Relaxed structures from a DFT study of these cases:
- Mg on Ga's site with added H near the interface of amorphous Al2O3 on amorphous InGaZnO4
- Mg on Ga's site near the interface of amorphous Al2O3 on amorphous InGaZnO4

They can include metastable forms and reference structures, such as a clean host or a free molecule. Learned potentials proposed many of the starting structures, and made any amorphous part.

A periodic cell (Al52Ga19HIn20MgO158Zn20, charge +2), relaxed in r2SCAN:
271
Lattice="11 0 0 0 11 0 0 0 25.6374" pbc="T T T"
O 7.577 9.484 0.228
Ga 8.295 3.751 0.315
O 0.281 9.922 0.255
In 2.58 3.949 0.49
Zn 6.955 0.26 0.661
Zn 3.559 0.525 0.662
O 5.706 7.189 0.672
Ga 5.7 5.303 1.079
O 8.973 5.32 1.113
In 3.574 7.498 1.081
O 1.389 7.718 1.147
In 9.413 9.087 1.055
O 5.872 3.225 1.182
In 10.945 6.146 1.163
O 3.846 5.372 1.342
O 3.11 2.197 1.62
O 9.078 2.646 1.604
Zn 10.978 2.897 1.634
O 3.36 9.798 1.58
O 0.431 0.981 1.756
Zn 1.482 9.643 1.84
O 0.926 4.468 2.187
O 5.847 0.277 2.352
O 8.808 10.601 2.47
Ga 5.796 2.106 2.57
O 9.649 7.545 2.551
O 6.392 5.544 2.881
Zn 8.452 5.816 2.962
Ga 10.381 0.303 3.085
O 4.283 7.682 3.104
Ga 2.838 1.998 3.4
Zn 8.828 2.861 3.488
O 0.418 9.733 3.503
In 4.303 9.864 3.461
O 1.052 6.715 3.749
O 7.138 2.086 3.86
O 4.583 2.673 3.891
Zn 4.967 4.676 3.939
Ga 1.339 4.869 3.959
Ga 10.749 7.998 3.974
O 2.938 0.342 4.126
In 7.378 10.893 4.114
O 9.358 4.516 4.26
Zn 2.865 7.129 4.294
In 6.015 7.295 4.305
O 1.668 2.989 4.374
O 10.102 1.459 4.495
O 6.04 9.354 4.45
O 3.204 5.187 4.583
O 7.922 6.86 4.995
Zn 1.635 10.211 5.013
O 2.973 8.84 5.164
Ga 5.714 2.382 5.47
O 8.776 10.042 5.461
Zn 0.069 2.937 5.603
O 6.134 4.205 5.552
O 10.68 8.13 5.792
O 6.506 0.816 5.923
O 0.823 4.846 5.88
In 8.278 4.957 5.948
O 5.066 6.832 6.18
In 2.757 3.936 6.291
In 9.762 0.515 6.486
O 4.129 2.28 6.613
In 8.666 8.215 6.551
Zn 0.276 6.479 6.68
O 0.831 10.722 6.718
O 9.7 2.599 7.031
In 3.835 8.278 6.973
Zn 2.664 0.854 7.19
O 1.476 2.461 7.16
Zn 5.678 5.331 7.29
O 9.407 6.268 7.354
O 4.045 10.369 7.473
O 1.731 7.595 7.589
O 6.986 8.77 7.705
In 6.272 10.78 7.667
O 7.429 4.424 7.798
Ga 0.774 9.204 7.787
O 3.94 4.487 8.002
O 8.366 0.385 8.112
In 8.052 2.53 8.501
Ga 4.402 2.599 8.507
O 10.076 9.017 8.536
O 6.06 1.822 8.643
In 0.211 2.966 8.749
Zn 8.627 5.459 8.996
O 4.115 8.2 9.127
O 3.251 1.201 9.28
O 5.821 5.969 9.344
O 1.877 9.645 9.326
Ga 3.816 10.107 9.408
O 10.886 1.045 9.477
In 6.301 7.978 9.472
O 9.444 3.761 9.643
Zn 2.168 7.516 9.563
Ga 4.249 5.164 9.772
O 5.67 10.327 9.806
In 9.267 10.902 9.942
O 1.672 3.799 9.992
O 8.357 7.049 10.135
Ga 10.003 7.923 10.059
Zn 1.475 0.3 10.164
O 4.479 3.39 10.315
O 0.44 6.858 10.323
Zn 6.096 1.169 10.541
O 8.03 1.501 10.583
O 3.095 6.181 10.783
Ga 2.877 2.693 10.942
O 9.812 9.388 11.241
In 1.159 5.242 11.506
O 5.964 8.427 11.555
O 2.008 1.279 11.679
In 9.131 2.863 11.719
O 3.413 9.536 11.744
Mg 4.082 7.583 11.803
Zn 7.953 6.411 11.967
O 5.214 1.193 12.227
O 10.838 3.793 12.281
O 8.058 4.596 12.334
O 6.041 7.227 12.475
Zn 5.02 10.297 12.499
O 2.832 3.808 12.575
O 10.057 1.095 12.781
Ga 0.86 1.208 13.086
Ga 9.897 9.055 13.07
H 2.232 3.318 13.214
O 8.467 7.84 13.234
O 0.601 8.319 13.32
Ga 2.365 9.182 13.303
O 3.244 7.465 13.501
Ga 5.923 2.091 13.62
O 0.863 5.589 13.608
O 7.769 2.284 13.745
O 5.812 3.911 13.841
Zn 4.032 4.563 13.849
Al 7.705 4.16 14.007
Ga 6.829 8.261 13.98
O 6.261 10.036 14.032
O 1.51 10.75 13.958
Al 0.041 4.088 14.069
O 1.126 2.638 14.2
Al 0.749 7.032 14.543
O 9.53 9.974 14.6
In 9.225 1.07 14.773
O 9.408 3.992 14.808
O 7.411 5.678 14.987
O 3.213 9.342 15.103
O 5.305 1.46 15.297
Al 3.637 7.587 15.308
O 4.106 5.768 15.371
O 5.735 7.628 15.367
O 10.26 7.234 15.49
Al 6.141 10.905 15.613
O 3.119 3.495 15.716
Al 1.99 10.464 15.699
O 1.969 6.864 15.768
Al 5.81 5.787 15.898
Al 1.379 2.561 16.027
O 0.679 4.308 16.014
Al 8.721 6.467 15.957
Al 9.884 8.959 16.024
Al 2.397 5.135 16.116
O 7.769 0.334 16.178
O 2.262 1.073 16.275
O 10.524 1.953 16.266
O 8.213 8.215 16.296
Al 4.607 2.769 16.39
O 0.499 9.664 16.378
Al 9.776 3.6 16.64
O 5.767 4.119 16.697
O 5.558 9.776 16.82
Al 6.559 8.241 16.994
O 8.068 2.831 17.197
O 8.916 5.176 17.161
O 3.943 7.699 17.306
O 6.629 6.39 17.438
Al 7.276 4.358 17.623
Al 7.88 1.171 17.748
O 2.727 10.212 17.657
Al 4.188 9.344 17.845
O 4.292 1.984 17.909
O 2.515 5.237 17.867
O 1.514 2.622 18.023
Al 2.627 1.098 18.136
Al 0.98 9.604 18.101
Al 2.742 6.909 18.363
O 10.298 3.521 18.466
O 6.483 0.572 18.641
O 1.381 7.976 18.592
O 10.188 9.111 18.563
O 9.339 0.83 18.695
Al 10.89 1.829 18.721
Al 1.158 4.333 18.672
O 6.809 8.535 18.739
O 0.88 0.247 18.827
O 0.111 5.76 18.878
Al 9.456 5.057 19.239
Al 7.223 6.804 19.186
O 7.491 4.738 19.338
Al 10.7 7.454 19.296
O 8.955 6.842 19.361
Al 5.119 1.546 19.469
O 4.561 9.365 19.623
Al 9.473 10.328 19.649
Al 6.386 10 19.806
O 3.342 0.919 19.864
O 3.475 6.75 19.96
O 1.887 4.26 20.356
O 5.964 6.404 20.37
O 0.456 1.949 20.464
O 5.992 2.822 20.454
O 7.994 10.245 20.522
Al 0.985 0.217 20.729
Al 6.159 4.636 20.806
Al 4.854 7.782 20.757
O 2.08 9.782 20.843
O 5.559 0.377 20.874
Al 3.769 10.504 20.943
O 9.799 4.704 20.953
O 0.121 7.487 21.018
Al 2.964 5.493 21.081
O 10.45 10.396 21.074
O 6.214 8.808 21.448
Al 1.315 3.022 21.506
O 4.389 4.586 21.644
Al 6.605 1.673 21.823
Al 0.072 5.797 21.84
Al 1.677 8.193 21.785
O 3.623 8.262 22.016
Al 7.601 9.64 22.141
O 1.841 6.298 22.176
O 8.275 2.352 22.251
O 7.199 4.867 22.309
Al 8.88 4.207 22.4
O 1.006 0.495 22.532
O 2.708 2.468 22.507
O 0.459 4.001 22.659
O 3.874 10.947 22.758
Al 4.156 3.385 22.927
Al 10.612 10.259 22.872
O 6.985 0.117 23.011
O 9.069 9.091 22.986
O 5.622 2.416 23.131
O 9.784 5.95 23.096
Al 2.477 0.864 23.313
O 0.777 8.884 23.281
O 5.03 6.445 23.613
Al 4.146 7.913 23.646
Al 6.586 5.769 23.718
Al 5.352 10.832 23.746
Al 9.278 7.476 23.766
Al 8.715 1.733 23.872
O 10.008 0.54 24.191
O 9.321 3.55 24.213
O 7.583 7.176 24.203
Al 0.104 3.945 24.348
O 5.36 9.129 24.258
O 4.072 3.489 24.694
O 2.826 8.043 24.775
O 2.149 0.533 24.968
Al 5.723 2.652 25.023
Al 1.048 8.405 25.018
O 6.7 4.615 25.105
O 5.206 0.818 25.232
O 7.51 1.959 25.179
O 1.002 5.159 25.228
O 10.271 7.673 25.232
Al 6.557 8.227 25.212
O 0.595 2.584 25.355
Al 0.449 0.75 25.511

A periodic cell (Al52Ga19HIn20MgO158Zn20, charge +2), relaxed in r2SCAN:
271
Lattice="11 0 0 0 11 0 0 0 25.6374" pbc="T T T"
O 7.575 9.486 0.213
O 0.271 9.917 0.236
Ga 8.293 3.748 0.303
In 2.576 3.942 0.494
Zn 3.547 0.523 0.649
Zn 6.95 0.259 0.655
O 5.7 7.191 0.65
In 9.409 9.084 1.036
Ga 5.694 5.304 1.06
O 8.982 5.311 1.098
In 3.571 7.504 1.062
O 1.387 7.719 1.129
O 5.855 3.222 1.169
In 10.954 6.139 1.154
O 3.842 5.376 1.328
O 3.103 2.184 1.627
O 9.072 2.637 1.589
Zn 10.971 2.885 1.62
O 3.348 9.807 1.582
O 0.424 0.968 1.742
Zn 1.47 9.645 1.822
O 0.934 4.446 2.171
O 5.837 0.268 2.345
O 9.643 7.541 2.522
O 8.801 10.599 2.452
Ga 5.781 2.1 2.552
O 6.397 5.544 2.853
Zn 8.457 5.808 2.942
Ga 10.373 0.297 3.075
O 4.298 7.688 3.074
Ga 2.837 1.986 3.41
Zn 8.832 2.855 3.476
O 0.407 9.725 3.484
In 4.284 9.863 3.466
O 1.044 6.694 3.692
O 7.138 2.085 3.825
O 4.584 2.665 3.885
Zn 4.974 4.674 3.916
Ga 1.325 4.855 3.95
Ga 10.746 7.979 3.942
In 7.374 10.895 4.092
O 2.925 0.34 4.168
O 9.394 4.508 4.233
Zn 2.864 7.104 4.225
In 6.037 7.301 4.258
O 1.666 2.985 4.379
O 10.107 1.457 4.486
O 6.029 9.363 4.458
O 3.205 5.177 4.55
O 7.944 6.848 4.95
Zn 1.603 10.17 5.012
O 2.943 8.802 5.114
O 8.776 10.039 5.436
Ga 5.741 2.394 5.454
O 6.17 4.212 5.504
Zn 0.094 2.934 5.618
O 10.682 8.114 5.752
O 6.591 0.862 5.927
O 0.837 4.868 5.878
In 8.329 4.957 5.926
O 5.088 6.816 6.117
In 2.776 3.956 6.281
In 9.765 0.509 6.46
In 8.683 8.201 6.505
O 4.16 2.296 6.594
Zn 0.301 6.507 6.695
O 0.844 10.726 6.726
In 3.849 8.251 6.902
O 9.739 2.591 7.043
Zn 2.704 0.857 7.097
O 1.512 2.49 7.177
Zn 5.724 5.321 7.215
O 4.115 10.338 7.331
O 9.416 6.279 7.352
O 1.734 7.63 7.614
In 6.338 10.771 7.625
O 7.044 8.762 7.684
O 7.466 4.392 7.75
Ga 0.827 9.26 7.871
O 3.989 4.505 7.961
O 8.425 0.392 8.121
In 8.068 2.524 8.511
Ga 4.399 2.573 8.51
O 10.122 9.069 8.591
O 6.074 1.825 8.66
In 0.207 2.973 8.746
Zn 8.587 5.469 8.988
O 4.157 8.207 9.038
O 3.295 1.102 9.13
Ga 3.868 10.132 9.247
O 5.939 5.978 9.262
O 1.943 9.686 9.368
In 6.329 8.008 9.458
O 10.985 1.086 9.587
Zn 2.247 7.532 9.584
O 9.44 3.776 9.672
Ga 4.351 5.215 9.686
O 5.706 10.302 9.727
O 1.575 3.96 10.003
In 9.362 10.917 9.95
Ga 10.002 7.97 10.101
Zn 1.658 0.415 10.187
O 8.395 7.043 10.168
O 4.411 3.419 10.274
O 0.478 6.942 10.347
Zn 6.121 1.101 10.529
O 8.053 1.468 10.577
O 3.262 6.235 10.751
Ga 2.792 3.002 11.056
O 9.793 9.404 11.298
In 0.799 5.277 11.513
O 6.009 8.451 11.547
O 2.134 1.466 11.709
In 9.102 2.799 11.766
O 3.426 9.531 11.802
H 3.189 5.145 11.939
Mg 4.143 7.624 11.852
Zn 7.987 6.43 12.014
O 5.272 1.173 12.224
O 10.856 3.639 12.329
O 2.876 4.338 12.445
O 8.116 4.606 12.38
O 6.09 7.265 12.482
Zn 4.992 10.307 12.566
O 10.101 1.026 12.806
Ga 0.915 1.277 13.069
Ga 9.9 9.122 13.143
O 8.507 7.849 13.294
Ga 2.355 9.152 13.314
O 0.585 8.35 13.392
O 3.231 7.431 13.5
Ga 5.965 2.055 13.627
O 0.547 5.653 13.593
O 7.806 2.261 13.725
O 5.812 3.872 13.863
O 1.573 10.788 13.909
Al 7.719 4.143 14.037
Zn 3.965 4.353 14.019
Ga 6.865 8.27 14.025
Al 0.042 4.044 14.126
O 6.277 10.036 14.057
O 1.065 2.594 14.296
Al 0.663 7.048 14.604
O 9.529 9.979 14.709
In 9.285 1.074 14.811
O 9.402 3.896 14.866
O 7.427 5.66 15.01
O 3.212 9.321 15.111
O 5.319 1.443 15.305
Al 3.624 7.56 15.293
O 4.095 5.749 15.411
O 5.72 7.605 15.364
O 10.25 7.265 15.643
Al 2.007 10.486 15.649
Al 6.164 10.896 15.635
O 3.147 3.477 15.719
O 1.954 6.831 15.744
Al 5.804 5.77 15.889
O 0.705 4.311 16.029
Al 8.693 6.494 16.015
Al 1.371 2.543 16.07
Al 2.404 5.131 16.147
O 7.775 0.363 16.196
Al 9.877 8.989 16.187
O 2.287 1.069 16.29
O 8.155 8.233 16.299
O 10.53 1.93 16.405
Al 4.632 2.738 16.409
O 0.55 9.682 16.354
Al 9.746 3.582 16.689
O 5.768 4.103 16.7
O 5.555 9.769 16.825
Al 6.515 8.219 17.001
O 8.906 5.17 17.189
O 8.052 2.836 17.251
O 3.935 7.695 17.32
O 6.622 6.368 17.442
Al 7.257 4.369 17.644
O 2.756 10.225 17.691
Al 7.865 1.172 17.773
O 4.3 1.978 17.928
O 2.516 5.236 17.892
Al 4.195 9.337 17.857
O 1.535 2.624 18.031
Al 2.64 1.093 18.147
Al 1.029 9.617 18.063
Al 2.736 6.911 18.378
O 10.143 9.11 18.417
O 10.305 3.527 18.487
O 1.368 7.987 18.582
O 6.469 0.556 18.651
O 9.322 0.822 18.707
Al 10.879 1.813 18.668
Al 1.147 4.328 18.68
O 6.775 8.514 18.746
O 0.868 0.235 18.808
O 0.106 5.765 18.86
Al 9.45 5.067 19.23
Al 7.21 6.795 19.198
O 8.949 6.859 19.344
Al 10.696 7.453 19.26
O 7.479 4.755 19.356
Al 5.116 1.538 19.487
O 4.557 9.362 19.636
Al 9.467 10.302 19.608
Al 6.377 9.988 19.811
O 3.338 0.921 19.881
O 3.458 6.754 19.976
O 0.446 1.937 20.436
O 1.867 4.262 20.364
O 5.947 6.401 20.381
O 5.991 2.821 20.455
O 7.999 10.209 20.504
Al 0.975 0.21 20.702
Al 6.148 4.634 20.815
Al 4.846 7.781 20.765
O 2.075 9.779 20.83
O 5.562 0.372 20.884
O 9.788 4.718 20.942
Al 3.759 10.495 20.948
O 0.118 7.49 20.985
O 10.457 10.348 21.029
Al 2.949 5.487 21.09
Al 1.289 3.008 21.494
O 6.208 8.803 21.457
O 4.374 4.575 21.645
Al 6.605 1.674 21.823
Al 0.06 5.802 21.823
Al 1.67 8.193 21.769
O 3.612 8.272 22.014
Al 7.599 9.636 22.135
O 8.273 2.353 22.243
O 1.822 6.301 22.175
O 7.194 4.863 22.31
Al 8.882 4.209 22.396
O 0.985 0.488 22.508
O 2.685 2.462 22.503
O 0.43 3.988 22.646
Al 10.604 10.246 22.845
O 3.863 10.947 22.755
Al 4.138 3.37 22.924
O 6.991 0.116 23.006
O 9.068 9.087 22.974
O 5.61 2.406 23.126
O 9.778 5.952 23.084
Al 2.456 0.856 23.298
O 0.77 8.878 23.263
O 5.025 6.451 23.594
Al 4.143 7.92 23.638
Al 6.58 5.771 23.712
Al 5.348 10.839 23.736
Al 9.274 7.473 23.758
Al 8.707 1.727 23.863
O 10 0.533 24.172
O 9.314 3.549 24.208
O 7.578 7.179 24.192
O 5.356 9.135 24.249
Al 0.1 3.937 24.34
O 4.06 3.48 24.689
O 2.822 8.051 24.763
O 2.136 0.524 24.954
Al 5.713 2.647 25.017
Al 1.041 8.402 25.002
O 6.694 4.618 25.098
O 5.199 0.815 25.227
O 7.501 1.958 25.169
O 1.002 5.15 25.216
O 10.27 7.666 25.218
Al 6.553 8.232 25.198
O 0.586 2.574 25.342
Al 0.436 0.743 25.495

A periodic cell (Al52Ga19HIn20MgO158Zn20, charge +2), relaxed in r2SCAN:
271
Lattice="11 0 0 0 11 0 0 0 25.6374" pbc="T T T"
O 7.568 9.474 0.218
O 0.271 9.906 0.227
Ga 8.285 3.741 0.291
In 2.57 3.947 0.474
Zn 6.951 0.256 0.642
Zn 3.549 0.521 0.653
O 5.693 7.182 0.652
In 9.405 9.071 1.043
Ga 5.692 5.297 1.057
O 8.959 5.313 1.082
In 10.934 6.129 1.143
In 3.562 7.491 1.077
O 1.376 7.702 1.135
O 5.857 3.224 1.158
O 3.839 5.368 1.322
O 3.124 2.198 1.61
O 9.083 2.637 1.57
Zn 10.985 2.895 1.607
O 3.351 9.797 1.573
O 0.429 0.974 1.722
Zn 1.473 9.631 1.81
O 0.926 4.472 2.171
O 5.844 0.27 2.335
O 8.807 10.591 2.445
Ga 5.783 2.102 2.542
O 9.667 7.53 2.539
O 6.402 5.545 2.847
Zn 8.461 5.807 2.936
Ga 10.385 0.292 3.048
O 4.29 7.685 3.086
Ga 2.871 1.999 3.392
Zn 8.842 2.856 3.456
O 0.42 9.726 3.478
In 4.294 9.86 3.454
O 7.145 2.085 3.812
O 1.083 6.713 3.772
O 4.611 2.67 3.893
Zn 4.998 4.676 3.932
Ga 1.354 4.864 3.952
Ga 10.765 7.986 3.966
O 2.956 0.353 4.141
In 7.387 10.896 4.088
O 9.402 4.509 4.211
In 6.051 7.312 4.244
O 1.676 2.987 4.325
Zn 2.908 7.115 4.324
O 10.097 1.447 4.455
O 6.036 9.376 4.456
O 3.228 5.167 4.563
O 7.952 6.854 4.947
Zn 1.635 10.205 4.989
O 2.995 8.852 5.152
O 8.758 9.994 5.43
Ga 5.815 2.393 5.454
O 6.206 4.225 5.508
Zn 0.141 2.879 5.571
O 10.697 8.132 5.786
O 0.868 4.816 5.893
In 8.347 4.959 5.907
O 6.738 0.904 5.97
O 5.085 6.829 6.087
In 2.821 3.92 6.281
In 9.758 0.473 6.415
In 8.678 8.176 6.532
O 4.251 2.281 6.596
Zn 0.352 6.486 6.663
O 0.801 10.724 6.66
In 3.942 8.31 6.934
O 9.812 2.537 7.025
Zn 2.826 0.824 7.106
O 1.59 2.366 7.076
Zn 5.747 5.35 7.219
O 9.462 6.269 7.312
O 4.263 10.405 7.35
O 1.783 7.627 7.553
O 7.53 4.379 7.745
In 6.459 10.769 7.664
O 7.076 8.738 7.763
Ga 0.816 9.233 7.753
O 4.02 4.469 7.955
O 8.518 0.386 8.159
In 8.136 2.519 8.487
Ga 4.501 2.586 8.507
O 10.178 9.088 8.645
O 6.163 1.81 8.68
In 0.296 2.831 8.654
Zn 8.659 5.482 8.948
O 4.243 8.295 9.062
O 2.043 9.775 9.126
O 3.405 1.138 9.238
O 5.925 5.992 9.161
Ga 4.018 10.214 9.276
Zn 2.277 7.711 9.518
O 9.568 3.782 9.585
In 6.378 8.01 9.607
Ga 4.384 5.193 9.692
O 0.03 1.102 9.773
O 1.73 3.724 9.836
O 5.871 10.338 9.827
In 9.399 10.912 10.003
O 8.469 7.017 10.139
Ga 10.056 7.946 10.121
Zn 1.678 0.275 10.258
O 4.551 3.415 10.276
O 0.583 7.015 10.352
Zn 6.221 1.185 10.597
O 8.155 1.548 10.625
O 3.195 6.273 10.594
Ga 2.942 2.837 11.018
In 1.298 5.268 11.187
O 9.857 9.377 11.378
O 3.876 9.603 11.499
In 9.291 3.036 11.596
Mg 4.177 7.561 11.715
O 6.076 7.608 11.684
O 2.415 9.374 11.665
O 2.209 1.336 11.78
Zn 7.635 6.457 11.914
O 5.352 1.379 12.325
O 2.719 4.153 12.307
O 10.829 4.293 12.274
O 8.037 4.631 12.34
O 10.127 1.408 12.839
Zn 5.016 10.561 12.751
Ga 0.962 1.32 13.119
Ga 9.794 8.944 13.183
O 8.361 7.768 13.291
H 2.632 6.579 13.438
O 3.177 7.386 13.428
Ga 2.01 9.086 13.45
O 0.425 8.098 13.637
Ga 5.949 2.345 13.75
O 7.759 2.487 13.988
Zn 3.48 4.114 13.957
O 5.456 4.106 13.979
Al 0.193 4.158 13.974
Al 8.091 4.26 14.043
O 1.34 10.763 14.006
O 6.273 10.12 14.128
O 1.111 2.703 14.31
Ga 6.999 8.419 14.301
O 1.203 5.53 14.374
O 9.44 9.977 14.654
In 9.248 1.114 14.79
O 9.657 4.097 14.844
O 7.43 5.584 15.021
O 3.128 9.298 14.989
Al 0.554 7.031 15.077
O 5.599 7.49 15.203
Al 5.631 5.392 15.316
O 3.875 5.757 15.309
O 5.298 1.531 15.352
Al 3.666 7.579 15.414
Al 1.953 10.472 15.717
Al 6.157 10.993 15.714
O 3.035 3.474 15.801
O 10.039 7.296 15.912
Al 1.314 2.539 16.141
Al 2.275 5.186 16.104
O 1.97 7.102 16.107
O 7.869 8.358 16.116
O 7.804 0.348 16.233
O 2.257 1.066 16.289
O 10.488 1.938 16.314
Al 8.417 6.526 16.267
Al 9.714 9.085 16.253
O 0.453 9.679 16.35
Al 4.543 2.784 16.467
O 0.665 4.255 16.534
Al 9.819 3.617 16.722
O 5.67 4.16 16.687
O 5.444 9.787 16.758
Al 6.226 8.102 16.989
O 7.996 2.855 17.197
O 8.913 5.121 17.23
O 4.109 7.736 17.346
O 6.837 6.403 17.396
Al 7.201 4.405 17.592
O 2.676 10.169 17.613
Al 7.859 1.217 17.791
O 2.571 5.252 17.867
Al 4.173 9.413 17.908
O 4.249 1.964 17.956
O 1.484 2.519 18.118
Al 0.931 9.597 18.062
Al 2.595 1.072 18.179
Al 2.712 6.94 18.282
O 10.034 9.118 18.361
Al 1.117 4.332 18.513
O 6.438 0.55 18.622
O 10.229 3.459 18.561
O 1.324 8.002 18.617
O 9.299 0.835 18.74
O 6.684 8.516 18.699
Al 10.858 1.81 18.814
O 0.067 5.745 18.842
O 0.821 0.18 18.859
Al 9.411 5.026 19.223
Al 7.197 6.818 19.192
O 7.425 4.74 19.334
O 8.926 6.857 19.341
Al 10.667 7.412 19.264
Al 5.092 1.522 19.498
Al 9.441 10.303 19.618
O 4.517 9.382 19.651
Al 6.353 9.977 19.807
O 3.316 0.863 19.88
O 3.427 6.792 19.914
O 1.836 4.247 20.276
O 5.918 6.399 20.349
O 5.968 2.803 20.45
O 0.427 1.88 20.532
O 7.971 10.186 20.495
Al 4.812 7.764 20.749
Al 0.956 0.156 20.756
Al 6.127 4.626 20.78
O 5.552 0.362 20.881
O 9.746 4.716 20.945
O 2.059 9.742 20.851
Al 2.918 5.478 20.982
O 0.072 7.477 20.986
O 10.425 10.31 21.045
Al 3.737 10.466 20.983
O 6.186 8.788 21.433
Al 1.302 3.038 21.457
O 4.339 4.573 21.591
Al 6.584 1.666 21.824
Al 0.038 5.783 21.81
Al 1.647 8.155 21.762
O 3.605 8.258 22.015
O 1.815 6.281 22.11
Al 7.572 9.618 22.133
O 8.252 2.339 22.237
O 7.164 4.858 22.289
Al 8.845 4.198 22.388
O 2.673 2.448 22.477
O 0.981 0.403 22.555
O 0.448 4.004 22.624
O 3.853 10.942 22.767
Al 4.119 3.384 22.896
Al 10.58 10.202 22.869
O 6.968 0.101 23
O 9.037 9.069 22.982
O 5.592 2.416 23.113
O 9.771 5.935 23.093
Al 2.446 0.857 23.307
O 0.735 8.813 23.266
O 5.003 6.424 23.592
Al 4.13 7.897 23.639
Al 6.561 5.759 23.7
Al 5.337 10.823 23.745
Al 9.261 7.455 23.762
Al 8.703 1.722 23.857
O 9.98 0.517 24.178
O 9.308 3.539 24.185
O 7.561 7.163 24.185
O 5.349 9.116 24.244
Al 0.092 3.943 24.314
O 4.044 3.485 24.666
O 2.813 8.035 24.768
O 2.139 0.536 24.966
Al 5.701 2.654 25
Al 1.032 8.377 25.006
O 6.684 4.604 25.08
O 5.195 0.815 25.222
O 7.494 1.955 25.157
O 0.991 5.152 25.203
O 10.248 7.655 25.23
Al 6.548 8.22 25.2
O 0.577 2.577 25.32
Al 0.431 0.74 25.485
